Relaxed surfaces of Zn3O3Ga8N8FH (Pmn21)

Miller indices refer to the conventional cell with roughly a = 3.2 Å, b = 32.8 Å, c = 5.2 Å. A slab's termination, or an adsorbate's site, needn't be the most stable one. Unless it was free, the lattice is the bulk crystal's, which may come from another functional.

A (010) slab (2 F, 16 Ga, 2 H, 16 N, 6 O and 6 Zn atoms), relaxed in r2SCAN+rVV10 with the first 36 atoms held:
48
Lattice="3.1354 0 0 0 5.1726 0 0 0 45.5697" pbc="T T F"
Ga 0 0.034 11.203
N 0 3.261 11.205
N 1.568 0.675 12.127
Ga 1.568 2.617 12.13
Ga 1.568 0.034 13.948
N 1.568 3.262 13.954
N 0 0.674 14.863
Ga 0 2.614 14.87
Ga 0 0.034 16.694
N 0 3.263 16.707
N 1.568 0.673 17.584
Ga 1.568 2.576 17.573
Zn 1.568 0 19.419
O 1.568 3.154 19.393
Zn 0 2.518 20.415
O 0 0.557 20.475
O 0 3.138 22.257
Zn 0 5.103 22.312
O 1.568 0.552 23.313
Zn 1.568 2.517 23.257
O 1.568 3.143 25.094
Zn 1.568 5.104 25.155
O 0 0.568 26.176
Zn 0 2.586 26.151
N 0 3.259 27.985
Ga 0 5.163 27.997
N 1.568 0.676 28.863
Ga 1.568 2.62 28.875
Ga 1.568 0.028 30.7
N 1.568 3.26 30.707
N 0 0.676 31.616
Ga 0 2.62 31.622
Ga 0 0.031 33.439
N 0 3.261 33.443
N 1.568 0.675 34.365
Ga 1.568 2.62 34.367
F 0 0.108 6.975
H 1.568 2.92 7.502
Ga 1.568 0.017 8.338
N 1.568 3.254 8.468
N 0 0.669 9.386
Ga 0 2.584 9.388
N 1.568 3.255 36.184
Ga 1.568 5.171 36.182
N 0 0.667 37.102
Ga 0 2.603 37.232
H 0 0.334 38.068
F 1.568 2.694 38.595

A (010) slab (4 F, 32 Ga, 4 H, 32 N, 12 O and 12 Zn atoms), relaxed in r2SCAN+rVV10 with the first 52 atoms held:
96
Lattice="3.1354 0 0 0 5.1726 0 0 0 78.3905" pbc="T T F"
O 0 3.138 22.257
Zn 0 5.103 22.312
O 1.568 0.552 23.313
Zn 1.568 2.517 23.257
O 1.568 3.143 25.094
Zn 1.568 5.104 25.155
O 0 0.568 26.176
Zn 0 2.586 26.151
N 0 3.259 27.985
Ga 0 5.163 27.997
N 1.568 0.676 28.863
Ga 1.568 2.62 28.875
Ga 1.568 0.028 30.7
N 1.568 3.26 30.707
N 0 0.676 31.616
Ga 0 2.62 31.622
Ga 0 0.031 33.439
N 0 3.261 33.443
N 1.568 0.675 34.365
Ga 1.568 2.62 34.367
Ga 1.568 0.003 36.177
N 1.568 3.258 36.188
N 0 0.667 37.064
Ga 0 2.582 37.178
H 0 0.359 38.043
F 1.568 2.621 38.6
F 0 0.035 39.791
H 1.568 2.946 40.347
Ga 1.568 5.168 41.213
N 1.568 3.253 41.327
N 0 0.672 42.203
Ga 0 2.59 42.214
Ga 0 0.034 44.024
N 0 3.261 44.025
N 1.568 0.675 44.947
Ga 1.568 2.617 44.951
Ga 1.568 0.034 46.769
N 1.568 3.262 46.775
N 0 0.674 47.684
Ga 0 2.614 47.691
Ga 0 0.034 49.515
N 0 3.263 49.528
N 1.568 0.673 50.405
Ga 1.568 2.576 50.394
Zn 1.568 0 52.239
O 1.568 3.154 52.214
Zn 0 2.518 53.235
O 0 0.557 53.296
O 0 3.138 55.078
Zn 0 5.103 55.133
O 1.568 0.552 56.134
Zn 1.568 2.517 56.078
F 0 0.108 6.908
H 1.568 2.915 7.426
Ga 1.568 0.011 8.271
N 1.568 3.247 8.393
N 0 0.663 9.321
Ga 0 2.578 9.314
Ga 0 0.03 11.138
N 0 3.255 11.126
N 1.568 0.666 12.077
Ga 1.568 2.61 12.069
Ga 1.568 0.028 13.904
N 1.568 3.254 13.901
N 0 0.666 14.831
Ga 0 2.608 14.831
Ga 0 0.029 16.67
N 0 3.256 16.676
N 1.568 0.666 17.571
Ga 1.568 2.573 17.556
Zn 1.568 0 19.408
O 1.568 3.154 19.382
Zn 0 2.518 20.412
O 0 0.555 20.472
O 1.568 3.141 57.918
Zn 1.568 5.105 57.979
O 0 0.568 59.009
Zn 0 2.587 58.982
N 0 3.253 60.82
Ga 0 5.159 60.834
N 1.568 0.67 61.715
Ga 1.568 2.616 61.72
Ga 1.568 0.022 63.56
N 1.568 3.252 63.56
N 0 0.668 64.49
Ga 0 2.615 64.487
Ga 0 0.024 66.322
N 0 3.253 66.314
N 1.568 0.668 67.264
Ga 1.568 2.617 67.253
N 1.568 3.249 69.07
Ga 1.568 5.164 69.077
N 0 0.66 69.997
Ga 0 2.597 70.119
H 0 0.328 70.964
F 1.568 2.694 71.482
